Relaxed structures from a DFT study of N on Si's site next to Sn on Si's site in Si (Fd-3m)

They can include metastable forms, forms that only their symmetry keeps from distorting, and reference structures, such as a clean host or a free molecule. Many lattices were held, and may come from another functional. Learned potentials proposed many of the starting structures, and made any amorphous part.

A supercell with the defect (1 N, 214 Si and 1 Sn atoms, net moment 1 μB), relaxed in r2SCAN:
216
Lattice="16.3327 0 0 0 0 16.3327 0 -16.3327 0" pbc="T T T"
Si 0.675 -15.65 0.681
Si 6.103 -15.654 0.666
Si 11.562 -15.648 0.69
Si 3.397 -12.936 0.674
Si 8.842 -12.931 0.687
Si 14.286 -12.924 0.69
Si 0.677 -10.219 0.67
Si 6.123 -10.208 0.68
Si 11.57 -10.202 0.686
Si 3.404 -7.489 0.676
Si 8.849 -7.483 0.678
Si 14.295 -7.464 0.665
Si 0.678 -4.759 0.676
Si 6.13 -4.763 0.675
Si 11.577 -4.757 0.67
Si 3.399 -2.038 0.676
Si 8.859 -2.037 0.666
Si 14.29 -2.036 0.679
Si 4.758 -14.292 2.041
Si 15.649 -14.29 2.045
Si 2.038 -11.568 2.035
Si 7.483 -11.568 2.045
Si 15.649 -8.857 2.03
Si 4.764 -8.847 2.041
Si 10.207 -8.844 2.044
Si 2.041 -6.127 2.033
Si 7.488 -6.123 2.039
Si 12.932 -6.118 2.039
Si 4.769 -3.399 2.032
Si 10.209 -3.397 2.031
Si 15.65 -3.399 2.04
Si 2.039 -0.677 2.04
Si 7.498 -0.676 2.027
Si 12.929 -0.677 2.044
Si 10.206 -14.291 2.054
Si 12.928 -11.567 2.054
Si 3.398 -15.652 3.406
Si 8.861 -15.658 3.424
Si 14.294 -15.656 3.411
Si 0.676 -12.921 3.398
Si 6.126 -12.935 3.404
Si 11.575 -12.938 3.42
Si 3.404 -10.213 3.399
Si 8.849 -10.211 3.405
Si 14.294 -10.223 3.424
Si 0.684 -7.503 3.386
Si 6.128 -7.488 3.401
Si 11.574 -7.487 3.402
Si 3.407 -4.765 3.393
Si 8.853 -4.764 3.397
Si 14.291 -4.76 3.405
Si 0.679 -2.04 3.402
Si 6.142 -2.041 3.385
Si 11.56 -2.039 3.397
Si 15.657 -6.144 4.743
Si 4.783 -0.682 4.744
Si 2.035 -14.272 4.753
Si 7.488 -14.294 4.769
Si 12.94 -14.303 4.787
Si 4.766 -11.572 4.763
Si 10.21 -11.572 4.77
Si 15.648 -11.604 4.803
Si 2.042 -8.855 4.76
Si 7.488 -8.849 4.764
Si 12.932 -8.848 4.769
Si 4.767 -6.126 4.761
Si 10.211 -6.126 4.761
Si 2.046 -3.403 4.754
Si 7.495 -3.401 4.758
Si 12.911 -3.396 4.752
Si 10.244 -0.679 4.802
Si 15.655 -0.684 4.774
Si 6.121 -15.652 6.129
Si 0.682 -15.628 6.114
Si 3.401 -12.927 6.126
Si 8.856 -12.941 6.132
Si 0.678 -10.212 6.129
Si 6.13 -10.215 6.125
Si 11.577 -10.218 6.132
Si 3.407 -7.495 6.123
Si 8.854 -7.492 6.124
Si 14.291 -7.483 6.128
Si 0.694 -4.792 6.096
Si 6.134 -4.767 6.121
Si 11.566 -4.763 6.125
Si 3.43 -2.052 6.1
Si 8.849 -2.04 6.128
Si 14.265 -2.045 6.115
Si 11.637 -15.665 6.197
Si 14.301 -12.999 6.198
Si 15.565 -3.5 7.389
Si 2.133 -0.593 7.394
Si 4.774 -14.272 7.491
Si 10.222 -14.3 7.497
Si 2.04 -11.569 7.488
Si 7.495 -11.572 7.49
Si 12.937 -11.583 7.498
Si 4.77 -8.856 7.488
Si 10.21 -8.857 7.491
Si 15.65 -8.847 7.488
Si 2.046 -6.134 7.483
Si 7.495 -6.13 7.487
Si 12.911 -6.136 7.491
Si 4.775 -3.405 7.483
Si 10.209 -3.401 7.486
Si 7.486 -0.678 7.488
Si 15.661 -14.39 7.606
Si 13.031 -0.689 7.608
Si 3.412 -15.626 8.846
Si 0.679 -7.486 8.848
Si 6.143 -7.504 8.847
Si 11.56 -7.491 8.849
Si 3.433 -4.792 8.835
Si 8.85 -4.76 8.848
Si 14.265 -4.775 8.845
Si 6.124 -2.04 8.849
Si 11.566 -2.038 8.849
Si 8.846 -15.651 8.852
Si 11.586 -12.95 8.858
Si 0.677 -12.928 8.851
Si 6.128 -12.921 8.851
Si 3.399 -10.212 8.85
Si 8.859 -10.223 8.851
Si 14.29 -10.209 8.853
Sn 0.63 -2.002 8.896
Si 14.427 -15.787 9.165
Si 1.923 -14.387 10.201
Si 7.481 -14.29 10.211
Si 12.942 -14.304 10.246
Si 4.725 -11.603 10.213
Si 10.22 -11.582 10.216
Si 15.644 -11.572 10.217
Si 7.499 -8.86 10.211
Si 2.039 -8.847 10.21
Si 12.929 -8.844 10.21
Si 4.785 -6.145 10.205
Si 10.245 -6.084 10.208
Si 15.655 -6.114 10.204
Si 7.486 -3.399 10.209
Si 13.031 -3.28 10.196
Si 4.753 -0.683 10.205
Si 10.209 -0.672 10.215
Si 2.137 -3.499 10.294
N 15.347 -0.37 10.514
Si 0.364 -15.786 11.434
Si 14.43 -1.727 11.429
Si 6.114 -15.654 11.567
Si 11.544 -15.63 11.592
Si 3.33 -12.996 11.562
Si 8.835 -12.924 11.574
Si 14.266 -12.908 11.594
Si 0.675 -10.208 11.571
Si 6.103 -10.221 11.568
Si 11.562 -10.199 11.573
Si 3.398 -7.483 11.569
Si 8.861 -7.464 11.564
Si 14.294 -7.478 11.565
Si 0.682 -4.776 11.593
Si 6.122 -4.76 11.569
Si 11.637 -4.691 11.556
Si 3.413 -2.045 11.595
Si 8.846 -2.036 11.569
Si 15.665 -3.279 12.827
Si 1.921 -0.689 12.829
Si 4.741 -14.298 12.922
Si 10.186 -14.275 12.946
Si 15.616 -14.301 12.92
Si 2.031 -11.579 12.926
Si 7.473 -11.565 12.932
Si 12.913 -11.548 12.946
Si 4.758 -8.846 12.929
Si 10.206 -8.833 12.929
Si 15.649 -8.843 12.931
Si 2.035 -6.136 12.949
Si 7.488 -6.118 12.926
Si 12.941 -6.1 12.918
Si 4.774 -3.397 12.949
Si 10.222 -3.39 12.921
Si 7.481 -0.677 12.93
Si 12.944 -0.643 12.915
Si 3.329 -15.66 14.223
Si 14.303 -4.69 14.221
Si 8.835 -15.647 14.297
Si 14.267 -15.629 14.314
Si 0.67 -12.946 14.276
Si 6.109 -12.933 14.288
Si 11.556 -12.919 14.302
Si 3.397 -10.214 14.285
Si 8.842 -10.201 14.29
Si 14.286 -10.198 14.298
Si 0.677 -7.492 14.301
Si 6.126 -7.484 14.286
Si 11.575 -7.468 14.283
Si 3.401 -4.764 14.294
Si 8.855 -4.757 14.281
Si 0.677 -2.037 14.293
Si 6.128 -2.037 14.3
Si 11.588 -2.03 14.27
Si 2.031 -14.295 15.641
Si 15.645 -11.578 15.642
Si 4.766 -6.125 15.649
Si 10.21 -6.118 15.648
Si 15.65 -6.084 15.614
Si 7.495 -3.398 15.649
Si 12.937 -3.39 15.637
Si 4.724 -0.674 15.615
Si 10.22 -0.671 15.637
Si 15.644 -0.67 15.649
Si 7.473 -14.288 15.655
Si 12.913 -14.274 15.672
Si 4.759 -11.568 15.652
Si 10.2 -11.56 15.66
Si 2.038 -8.853 15.653
Si 7.484 -8.843 15.652
Si 12.928 -8.833 15.653
Si 2.04 -3.399 15.651

A supercell with the defect (1 N, 62 Si and 1 Sn atoms, net moment 1 μB), relaxed in r2SCAN:
64
Lattice="10.8884 0 0 0 0 10.8885 0 -10.8885 0" pbc="T T T"
Si 5.817 -10.346 0.548
Si 3.548 -1.748 0.535
Si 0.651 -10.19 0.702
Si 3.379 -7.464 0.705
Si 8.795 -7.517 0.676
Si 6.118 -4.776 0.705
Si 0.719 -4.707 0.67
Si 8.852 -2.044 0.709
Si 4.727 -8.869 2.024
Si 4.778 -3.289 1.952
Si 7.375 -0.683 1.955
Si 2.064 -0.644 2.018
Si 10.177 -8.833 2.052
Si 2.032 -6.089 2.05
Si 7.472 -6.136 2.052
Si 10.223 -3.388 2.05
Si 3.38 -10.19 3.432
Si 8.791 -10.214 3.363
Si 0.672 -7.475 3.411
Si 6.12 -7.517 3.376
Si 8.849 -4.766 3.396
Si 3.412 -4.706 3.364
Si 0.706 -2.031 3.376
Si 6.121 -2.035 3.41
Si 4.765 -6.143 4.733
Si 10.234 -0.667 4.736
Si 2.031 -8.833 4.794
Si 7.474 -8.84 4.751
Si 10.204 -6.119 4.769
Si 2.033 -3.386 4.75
Si 7.49 -3.401 4.753
Si 4.756 -0.674 4.774
Si 6.118 -10.183 6.119
Si 8.852 -7.5 6.122
Si 0.69 -4.768 6.123
Si 6.139 -4.795 6.093
Si 3.377 -2.043 6.122
Si 8.876 -2.043 6.096
Si 0.722 -10.218 6.179
Si 3.408 -7.518 6.177
Si 4.677 -3.503 7.395
Si 7.574 -0.587 7.396
Si 10.222 -8.845 7.498
Si 2.033 -6.137 7.501
Si 7.491 -6.137 7.483
Si 10.219 -3.402 7.481
Si 4.759 -8.925 7.588
Si 2.128 -0.685 7.597
Si 8.879 -4.794 8.835
Si 8.85 -10.183 8.854
Si 0.707 -7.52 8.852
Si 6.12 -7.485 8.851
Si 3.378 -4.775 8.855
Si 0.672 -2.035 8.85
Sn 6.068 -2.006 8.904
Si 3.535 -10.346 9.153
Si 2.061 -8.87 10.245
Si 7.382 -8.924 10.213
Si 4.757 -6.121 10.215
Si 10.239 -6.144 10.206
Si 2.13 -3.287 10.194
Si 10.196 -0.674 10.215
Si 7.577 -3.502 10.297
N 4.497 -0.405 10.473

A supercell with the defect (1 N, 62 Si and 1 Sn atoms, net moment 1 μB), relaxed in HSE06:
64
Lattice="10.8884 0 0 0 0 10.8885 0 -10.8885 0" pbc="T T T"
Si 5.813 -10.349 0.544
Si 3.552 -1.741 0.53
Si 0.65 -10.19 0.703
Si 3.378 -7.463 0.706
Si 8.793 -7.518 0.675
Si 6.118 -4.776 0.705
Si 0.72 -4.706 0.669
Si 8.851 -2.044 0.708
Si 4.779 -3.286 1.949
Si 4.725 -8.869 2.022
Si 10.223 -3.387 2.05
Si 7.373 -0.685 1.954
Si 2.066 -0.643 2.017
Si 10.176 -8.832 2.052
Si 2.031 -6.087 2.051
Si 7.472 -6.135 2.052
Si 3.379 -10.189 3.433
Si 8.789 -10.215 3.362
Si 0.67 -7.475 3.412
Si 6.12 -7.519 3.375
Si 8.849 -4.766 3.396
Si 3.413 -4.705 3.364
Si 0.708 -2.031 3.375
Si 6.12 -2.036 3.411
Si 4.765 -6.144 4.731
Si 2.034 -3.385 4.75
Si 10.235 -0.668 4.735
Si 2.03 -8.832 4.794
Si 7.473 -8.841 4.751
Si 10.203 -6.119 4.769
Si 7.491 -3.4 4.754
Si 4.756 -0.674 4.773
Si 6.117 -10.184 6.12
Si 8.851 -7.5 6.123
Si 0.689 -4.768 6.123
Si 6.138 -4.797 6.092
Si 3.377 -2.043 6.123
Si 8.876 -2.043 6.096
Si 0.722 -10.219 6.18
Si 3.409 -7.519 6.178
Si 4.677 -3.504 7.395
Si 7.573 -0.589 7.398
Si 10.222 -8.845 7.497
Si 2.033 -6.136 7.501
Si 7.491 -6.136 7.482
Si 10.219 -3.402 7.481
Si 4.76 -8.926 7.589
Si 2.13 -0.685 7.599
Si 8.88 -4.796 8.835
Si 8.849 -10.184 8.854
Si 0.708 -7.521 8.852
Si 6.119 -7.484 8.851
Si 3.378 -4.775 8.856
Si 0.671 -2.035 8.851
Sn 6.068 -2.009 8.904
Si 3.539 -10.349 9.159
Si 2.062 -8.87 10.247
Si 7.381 -8.924 10.212
Si 4.757 -6.121 10.215
Si 10.241 -6.145 10.206
Si 2.132 -3.285 10.193
Si 10.197 -0.674 10.215
Si 7.578 -3.503 10.296
N 4.496 -0.401 10.475

A supercell with the defect (1 N, 62 Si and 1 Sn atoms, net moment 1 μB), relaxed in PBEsol:
64
Lattice="10.8884 0 0 0 0 10.8885 0 -10.8885 0" pbc="T T T"
Si 5.849 -10.367 0.542
Si 3.559 -1.776 0.524
Si 0.654 -10.192 0.699
Si 3.38 -7.475 0.703
Si 8.8 -7.513 0.677
Si 6.112 -4.782 0.713
Si 0.718 -4.709 0.671
Si 8.852 -2.041 0.716
Si 4.736 -8.886 2.009
Si 2.034 -6.093 2.049
Si 4.776 -3.293 1.957
Si 7.383 -0.677 1.964
Si 2.08 -0.645 2.002
Si 10.182 -8.833 2.051
Si 7.475 -6.136 2.056
Si 10.224 -3.39 2.052
Si 3.383 -10.19 3.428
Si 8.793 -10.212 3.365
Si 0.672 -7.474 3.411
Si 6.118 -7.521 3.371
Si 8.847 -4.763 3.4
Si 3.411 -4.708 3.366
Si 0.711 -2.027 3.372
Si 6.121 -2.034 3.412
Si 7.475 -8.836 4.749
Si 4.767 -6.136 4.736
Si 2.03 -3.389 4.749
Si 10.234 -0.659 4.736
Si 2.031 -8.833 4.79
Si 10.202 -6.116 4.769
Si 7.487 -3.396 4.759
Si 4.755 -0.674 4.774
Si 6.112 -10.174 6.115
Si 8.85 -7.494 6.125
Si 0.684 -4.765 6.126
Si 6.135 -4.78 6.109
Si 3.369 -2.041 6.119
Si 8.866 -2.035 6.105
Si 0.721 -10.217 6.177
Si 3.407 -7.514 6.173
Si 4.666 -3.483 7.419
Si 7.558 -0.575 7.411
Si 10.224 -8.842 7.495
Si 2.029 -6.137 7.499
Si 7.486 -6.132 7.488
Si 10.212 -3.397 7.483
Si 4.749 -8.922 7.583
Si 2.121 -0.679 7.59
Si 8.864 -4.779 8.839
Si 0.67 -2.035 8.85
Si 8.854 -10.175 8.858
Si 0.712 -7.523 8.854
Si 6.118 -7.489 8.854
Si 3.372 -4.782 8.861
Sn 6.016 -1.948 8.955
Si 3.541 -10.368 9.124
Si 2.074 -8.887 10.236
Si 7.39 -8.92 10.223
Si 4.756 -6.126 10.217
Si 10.236 -6.137 10.204
Si 2.126 -3.293 10.196
Si 10.195 -0.675 10.215
Si 7.551 -3.482 10.306
N 4.583 -0.499 10.39

A supercell with the defect (1 N, 62 Si and 1 Sn atoms, net moment 1 μB), relaxed in RPBE:
64
Lattice="10.8884 0 0 0 0 10.8885 0 -10.8885 0" pbc="T T T"
Si 3.551 -1.785 0.533
Si 5.859 -10.359 0.551
Si 0.656 -10.193 0.698
Si 3.381 -7.475 0.7
Si 8.801 -7.512 0.677
Si 6.113 -4.782 0.713
Si 0.716 -4.712 0.671
Si 8.853 -2.04 0.716
Si 4.737 -8.882 2.012
Si 2.034 -6.095 2.048
Si 4.775 -3.298 1.961
Si 7.388 -0.675 1.968
Si 2.077 -0.647 2.006
Si 10.183 -8.834 2.05
Si 7.475 -6.136 2.056
Si 10.223 -3.39 2.053
Si 3.384 -10.191 3.427
Si 8.796 -10.211 3.367
Si 0.672 -7.476 3.41
Si 6.117 -7.518 3.373
Si 8.847 -4.762 3.401
Si 3.41 -4.71 3.367
Si 0.709 -2.028 3.373
Si 6.122 -2.034 3.41
Si 7.476 -8.835 4.749
Si 4.766 -6.136 4.737
Si 2.029 -3.389 4.749
Si 10.233 -0.66 4.736
Si 2.031 -8.834 4.789
Si 10.203 -6.117 4.769
Si 7.487 -3.396 4.76
Si 4.756 -0.675 4.773
Si 6.113 -10.173 6.114
Si 8.848 -7.492 6.125
Si 0.684 -4.765 6.126
Si 6.133 -4.781 6.108
Si 3.368 -2.04 6.117
Si 8.867 -2.036 6.105
Si 0.717 -10.217 6.174
Si 3.407 -7.513 6.17
Si 4.662 -3.486 7.415
Si 7.563 -0.572 7.407
Si 10.223 -8.84 7.495
Si 2.029 -6.137 7.499
Si 7.485 -6.131 7.489
Si 10.212 -3.398 7.484
Si 4.75 -8.918 7.578
Si 2.116 -0.678 7.584
Si 8.865 -4.78 8.841
Si 0.672 -2.035 8.85
Si 8.856 -10.174 8.858
Si 0.71 -7.521 8.854
Si 6.118 -7.49 8.854
Si 3.372 -4.782 8.861
Sn 6.02 -1.95 8.95
Si 3.534 -10.36 9.112
Si 2.071 -8.884 10.234
Si 7.393 -8.918 10.223
Si 4.757 -6.126 10.217
Si 10.235 -6.138 10.206
Si 2.122 -3.298 10.198
Si 10.197 -0.676 10.215
Si 7.556 -3.485 10.309
N 4.58 -0.498 10.393
